Relaxed structures: Pbcn W2C(010) on Fm-3m ScB12(111)

2 cells of W2C(010) on 2 of ScB12(111), with [001] along [10-1]; the film is strained by +0.7% and −3.7% in the plane and +1.8% along its normal. The learned potential PET-MAD placed the film on the substrate, for up to three pairs of terminations. DFT then relaxed up to 6 Å on each side of the interface, with the rest of the substrate held and the rest of the film rigid, and the same atoms of each slab alone.

The interface (72 B, 16 C, 6 Sc and 32 W atoms), relaxed in r2SCAN+rVV10:
126
Lattice="5.2314 0 0 0 9.061 0 0 0 38.4" pbc="T T F"
B 2.627 0.598 7.219
B 1.822 1.978 7.225
B 3.417 1.983 7.216
B 0.011 5.128 7.219
B 0.801 6.514 7.216
B 4.437 6.508 7.225
Sc 5.225 -0.001 7.95
Sc 2.609 4.53 7.95
B 0.863 2.526 8.448
B 4.366 2.529 8.449
B 0.004 4.023 8.441
B 1.75 7.059 8.449
B 3.478 7.056 8.448
B 2.62 8.554 8.441
B 1.728 0.02 9.894
B 3.502 0.02 9.897
B 0.881 1.483 9.895
B 4.346 1.485 9.896
B 1.77 3.015 9.905
B 3.46 3.016 9.905
B 0.887 4.551 9.897
B 4.344 4.551 9.894
B 1.73 6.015 9.896
B 3.497 6.014 9.895
B 0.844 7.547 9.905
B 4.386 7.545 9.905
B 0.001 2 11.338
B 0.882 3.534 11.342
B 4.348 3.532 11.34
B 2.617 6.531 11.338
B 1.733 8.062 11.34
B 3.498 8.064 11.342
Sc 2.616 1.51 12.018
Sc 0 6.041 12.018
B 0 1.023 12.707
B 1.73 4.019 12.707
B 3.502 4.019 12.707
B 2.616 5.554 12.707
B 0.886 8.55 12.707
B 4.345 8.55 12.707
B 1.772 0 14.154
B 3.459 0 14.154
B 0.886 1.535 14.154
B 4.345 1.535 14.154
B 1.73 2.996 14.154
B 3.502 2.996 14.154
B 0.844 4.531 14.154
B 4.388 4.531 14.154
B 1.73 6.065 14.154
B 3.502 6.065 14.154
B 0.886 7.526 14.154
B 4.345 7.526 14.154
B 4.329 0.478 15.603
B 0.864 0.554 15.631
B 2.646 3.508 15.572
B 1.69 4.991 15.634
B 3.458 5.074 15.563
B 0.032 8.028 15.617
Sc 5.229 2.964 16.184
Sc 2.676 7.545 16.219
B 2.665 2.543 16.927
B 4.314 5.55 16.907
B 3.537 0.971 17.003
B 1.708 1.114 17.029
B 5.217 7.033 17.014
B 0.845 5.395 17.093
B 4.592 4.382 18.13
B 1.911 8.913 18.196
B 3.68 2.942 18.342
B 1.906 2.905 18.447
B 1.006 7.502 18.439
B 3.574 9.001 18.442
B 4.493 1.372 18.519
B 3.628 5.783 18.471
B 1.845 5.9 18.544
B 1.03 4.356 18.63
B 4.451 7.447 18.587
B 1.04 1.305 18.771
C 1.258 5.318 20.083
W 2.991 1.899 20.231
W 4.661 4.433 20.305
W 4.874 8.868 20.264
C 1.292 0.905 20.388
W 2.949 6.499 20.354
C 3.84 3.127 21.733
W 0.373 6.489 21.838
C 3.912 7.706 21.787
W 0.344 1.983 21.94
W 2.124 4.318 21.866
W 2.175 8.842 21.921
W 2.99 1.99 23.333
W 4.727 4.301 23.343
W 3.01 6.508 23.329
W 4.772 8.841 23.332
C 1.252 3.158 23.375
C 1.264 7.656 23.362
C 3.871 0.876 24.917
W 0.363 2.043 24.922
W 2.142 4.26 24.913
C 3.873 5.41 24.922
W 0.371 6.56 24.91
W 2.148 8.772 24.925
C 1.255 0.878 26.421
W 2.99 2.044 26.439
W 4.75 4.245 26.444
C 1.255 5.408 26.421
W 2.99 6.574 26.439
W 4.75 8.775 26.444
W 0.376 1.984 27.982
C 3.869 3.141 27.993
W 2.134 4.3 27.985
W 0.376 6.514 27.982
C 3.869 7.672 27.993
W 2.134 8.831 27.985
W 2.986 1.987 29.528
C 1.254 3.141 29.531
W 4.758 4.297 29.524
W 2.986 6.518 29.528
C 1.254 7.671 29.531
W 4.758 8.827 29.524
W 0.354 1.845 30.921
W 2.155 4.439 30.922
W 0.354 6.376 30.921
W 2.155 8.97 30.922
C 3.87 0.875 31.207
C 3.87 5.406 31.207

The strained slab of Pbcn W2C(010) alone (16 C and 32 W atoms), relaxed in r2SCAN+rVV10:
48
Lattice="5.2314 0 0 0 9.061 0 0 0 25.6" pbc="T T F"
C 1.207 0.867 7.236
C 1.207 5.398 7.236
W 2.946 1.805 7.525
W 4.699 4.461 7.525
W 2.946 6.335 7.525
W 4.699 8.991 7.525
C 3.822 3.133 8.901
C 3.822 7.663 8.901
W 0.3 1.947 8.984
W 2.114 4.318 8.985
W 0.3 6.478 8.984
W 2.114 8.849 8.985
W 2.936 1.968 10.467
C 1.207 3.133 10.471
W 4.709 4.298 10.466
W 2.936 6.498 10.467
C 1.207 7.663 10.471
W 4.709 8.829 10.466
W 0.325 2.026 12.038
W 2.089 4.24 12.038
W 0.325 6.557 12.038
W 2.089 8.77 12.038
C 3.823 0.867 12.05
C 3.823 5.398 12.05
C 1.207 0.867 13.546
C 1.207 5.398 13.546
W 2.942 2.033 13.565
W 4.702 4.234 13.57
W 2.942 6.564 13.565
W 4.702 8.765 13.57
W 0.328 1.974 15.108
C 3.821 3.131 15.119
W 2.086 4.29 15.111
W 0.328 6.504 15.108
C 3.821 7.662 15.119
W 2.086 8.82 15.111
W 4.71 4.286 16.649
W 4.71 8.817 16.649
W 2.938 1.977 16.654
C 1.206 3.13 16.657
W 2.938 6.507 16.654
C 1.206 7.661 16.657
W 0.306 1.835 18.047
W 2.107 4.429 18.048
W 0.306 6.365 18.047
W 2.107 8.959 18.048
C 3.822 0.865 18.333
C 3.822 5.395 18.333

The interface (72 B, 16 C, 6 Sc and 32 W atoms), relaxed in r2SCAN+rVV10:
126
Lattice="5.2314 0 0 0 9.061 0 0 0 38.4" pbc="T T F"
B 2.627 0.598 7.219
B 1.822 1.978 7.226
B 3.417 1.983 7.217
B 0.011 5.128 7.219
B 0.801 6.514 7.217
B 4.437 6.508 7.226
Sc 5.225 -0.001 7.95
Sc 2.609 4.53 7.95
B 0.863 2.526 8.449
B 4.366 2.529 8.45
B 0.004 4.023 8.442
B 1.75 7.059 8.45
B 3.478 7.056 8.449
B 2.62 8.554 8.442
B 1.728 0.02 9.895
B 3.502 0.02 9.898
B 0.881 1.483 9.896
B 4.346 1.485 9.896
B 1.77 3.015 9.906
B 3.46 3.016 9.906
B 0.887 4.551 9.898
B 4.344 4.551 9.895
B 1.73 6.015 9.896
B 3.497 6.014 9.896
B 0.844 7.547 9.906
B 4.386 7.545 9.906
B 0.001 2 11.339
B 0.882 3.534 11.342
B 4.348 3.532 11.341
B 2.617 6.531 11.339
B 1.733 8.062 11.341
B 3.498 8.064 11.342
Sc 2.616 1.51 12.019
Sc 0 6.041 12.019
B 0 1.023 12.708
B 1.73 4.019 12.708
B 3.502 4.019 12.708
B 2.616 5.554 12.708
B 0.886 8.55 12.708
B 4.345 8.55 12.708
B 1.772 0 14.155
B 3.459 0 14.155
B 0.886 1.535 14.155
B 4.345 1.535 14.155
B 1.73 2.996 14.155
B 3.502 2.996 14.155
B 0.844 4.531 14.155
B 4.388 4.531 14.155
B 1.73 6.065 14.155
B 3.502 6.065 14.155
B 0.886 7.526 14.155
B 4.345 7.526 14.155
B 0.932 0.477 15.616
B 4.404 0.587 15.64
B 2.582 3.504 15.578
B 3.522 5.009 15.632
B 1.753 5.051 15.563
B 5.213 8.041 15.607
Sc 5.221 2.988 16.172
Sc 2.552 7.501 16.155
B 2.517 2.542 16.934
B 0.89 5.529 16.903
B 1.769 0.873 17.043
B 0.066 7.032 16.982
B 3.547 1.149 17.059
B 4.332 5.48 17.094
B 0.596 4.409 18.141
B 3.231 8.874 18.085
B 4.159 7.445 18.304
B 1.506 2.942 18.383
B 3.312 2.904 18.409
B 1.534 5.833 18.486
B 1.613 8.907 18.466
B 0.766 1.335 18.573
B 4.139 4.387 18.588
B 3.286 5.887 18.553
B 0.681 7.431 18.611
B 4.163 1.228 18.785
C 3.879 5.343 20.07
W 2.223 2.144 20.346
W 0.429 4.288 20.329
W 2.23 6.708 20.318
W 0.276 8.905 20.277
C 3.84 0.948 20.365
C 1.298 5.501 21.726
C 1.263 0.936 21.772
W 3.046 4.357 21.808
W 4.768 6.608 21.814
W 4.79 2.107 21.9
W 2.981 8.864 21.879
W 2.153 2.075 23.363
C 3.893 3.252 23.391
W 0.415 4.403 23.38
W 2.142 6.59 23.358
C 3.899 7.727 23.384
W 0.395 8.89 23.362
W 4.769 2.059 24.887
C 1.276 3.223 24.884
W 3.016 4.38 24.899
W 4.768 6.582 24.883
C 1.279 7.743 24.882
W 3.012 8.916 24.882
C 3.889 0.955 26.458
W 2.149 2.121 26.459
W 0.399 4.321 26.454
C 3.889 5.485 26.458
W 2.149 6.651 26.459
W 0.399 8.852 26.454
C 1.274 0.953 27.968
W 4.748 2.118 27.965
W 3.032 4.321 27.964
C 1.274 5.484 27.968
W 4.748 6.648 27.965
W 3.032 8.851 27.964
W 2.172 2.006 29.576
C 3.891 3.221 29.57
W 0.381 4.431 29.575
W 2.172 6.537 29.576
C 3.891 7.751 29.57
W 0.381 8.962 29.575
W 4.915 2.015 30.846
W 2.871 4.423 30.85
W 4.915 6.546 30.846
W 2.871 8.954 30.85
C 1.273 3.223 31.198
C 1.273 7.753 31.198

The strained slab of Pbcn W2C(010) alone (16 C and 32 W atoms), relaxed in r2SCAN+rVV10:
48
Lattice="5.2314 0 0 0 9.061 0 0 0 25.6" pbc="T T F"
C 3.919 0.962 7.293
C 3.919 5.492 7.293
W 2.325 2.171 7.634
W 0.281 4.282 7.635
W 2.325 6.702 7.634
W 0.281 8.812 7.635
C 1.303 0.961 8.883
W 4.805 2.164 8.893
W 3.033 4.289 8.893
C 1.303 5.492 8.883
W 4.805 6.694 8.893
W 3.033 8.819 8.893
W 2.155 2.04 10.514
C 3.919 3.227 10.483
W 0.451 4.413 10.515
W 2.155 6.57 10.514
C 3.919 7.757 10.483
W 0.451 8.944 10.515
W 4.782 2.067 12.024
C 1.303 3.226 12.005
W 3.056 4.386 12.024
W 4.782 6.598 12.024
C 1.303 7.756 12.005
W 3.056 8.917 12.024
C 3.918 0.961 13.585
W 2.178 2.127 13.586
W 0.428 4.328 13.581
C 3.918 5.492 13.585
W 2.178 6.658 13.586
W 0.428 8.859 13.581
C 1.303 0.96 15.095
W 4.777 2.124 15.092
W 3.061 4.327 15.091
C 1.303 5.49 15.095
W 4.777 6.655 15.092
W 3.061 8.858 15.091
W 2.201 2.013 16.703
C 3.92 3.227 16.697
W 0.41 4.438 16.702
W 2.201 6.543 16.703
C 3.92 7.758 16.697
W 0.41 8.968 16.702
W 4.944 2.022 17.973
W 2.9 4.43 17.977
W 4.944 6.552 17.973
W 2.9 8.96 17.977
C 1.302 3.229 18.325
C 1.302 7.76 18.325

The interface (72 B, 16 C, 6 Sc and 32 W atoms), relaxed in r2SCAN+rVV10:
126
Lattice="5.2314 0 0 0 9.061 0 0 0 38.4" pbc="T T F"
B 0.521 1.291 7.097
B 3.999 4.315 7.093
B 3.137 5.821 7.097
B 1.383 8.846 7.093
B 4.051 1.319 7.397
B 3.203 2.821 7.42
B 1.435 5.85 7.397
B 0.588 7.351 7.42
B 1.44 2.688 7.468
B 0.44 4.413 7.453
B 4.055 7.219 7.468
B 3.056 8.943 7.453
B 0.043 1.988 8.713
B 4.373 3.602 8.72
B 2.659 6.518 8.713
B 1.757 8.132 8.72
B 0.87 3.516 8.852
B 3.486 8.047 8.852
Sc 2.602 1.498 9.572
Sc 5.218 6.028 9.572
B 0.003 1.028 10.132
B 3.514 4.044 10.134
B 2.619 5.559 10.132
B 0.898 8.575 10.134
B 1.749 4.024 10.18
B 4.365 8.554 10.18
B 1.772 0 11.595
B 3.459 0 11.595
B 0.886 1.535 11.595
B 4.345 1.535 11.595
B 1.73 2.996 11.595
B 3.502 2.996 11.595
B 0.844 4.531 11.595
B 4.388 4.531 11.595
B 1.73 6.065 11.595
B 3.502 6.065 11.595
B 0.886 7.526 11.595
B 4.345 7.526 11.595
B 0.886 0.511 13.042
B 4.345 0.511 13.042
B 2.616 3.508 13.042
B 1.73 5.042 13.042
B 3.502 5.042 13.042
B 0 8.038 13.042
Sc 0 3.02 13.731
Sc 2.616 7.551 13.731
B 1.746 1.017 14.401
B 3.507 0.968 14.443
B 2.649 2.541 14.411
B 0.867 5.538 14.385
B 4.34 5.546 14.404
B 5.208 7.088 14.419
B 0.876 1.544 15.83
B 4.421 1.552 15.849
B 1.753 3.073 15.83
B 0.897 4.534 15.826
B 1.765 6.075 15.805
B 3.451 6.086 15.819
B 0.929 7.612 15.8
B 1.796 0.01 15.863
B 3.513 3.075 15.869
B 4.349 4.55 15.873
B 3.567 0.002 15.978
B 4.414 7.585 15.971
B 0.819 6.61 17.224
B 3.537 2.041 17.341
B 1.756 2.051 17.284
B 0.061 5.016 17.283
B 2.609 0.501 17.407
B 4.273 6.439 17.355
Sc 0.094 0.088 17.802
Sc 2.572 4.529 17.755
B 0.218 4.077 18.634
B 1.621 7.008 18.64
B 0.931 2.385 18.68
B 4.298 2.548 18.765
B 3.414 6.922 18.803
B 2.373 8.523 18.828
C 3.709 2.213 20.254
C 3.814 6.659 20.335
W 1.976 1.146 20.38
W 0.312 7.734 20.408
W 0.211 3.255 20.539
W 2.009 5.731 20.478
W 4.606 1.075 21.938
C 1.149 4.487 21.936
C 1.133 9.006 21.863
W 2.846 3.283 21.979
W 4.64 5.634 22.006
W 2.871 7.839 21.958
W 2.017 1.101 23.415
W 0.252 7.832 23.432
W 0.254 3.307 23.483
C 3.747 4.453 23.476
W 2.014 5.621 23.479
C 3.75 8.997 23.466
W 4.633 1.044 25.018
C 1.141 2.179 25.029
W 2.855 3.35 25.026
W 4.644 5.575 25.029
C 1.132 6.742 25.036
W 2.867 7.882 25.018
C 3.749 2.197 26.531
W 0.252 3.363 26.549
C 3.749 6.727 26.531
W 0.252 7.893 26.549
W 2.013 1.034 26.554
W 2.013 5.564 26.554
W 4.628 1.089 28.095
W 2.87 3.303 28.092
C 1.132 4.46 28.103
W 4.628 5.619 28.095
W 2.87 7.834 28.092
C 1.132 8.991 28.103
W 2.02 1.085 29.634
W 0.249 3.306 29.638
C 3.748 4.46 29.641
W 2.02 5.616 29.634
W 0.249 7.837 29.638
C 3.748 8.99 29.641
W 4.649 1.228 31.033
W 2.848 3.164 31.031
W 4.649 5.758 31.033
W 2.848 7.695 31.031
C 1.133 2.194 31.317
C 1.133 6.725 31.317
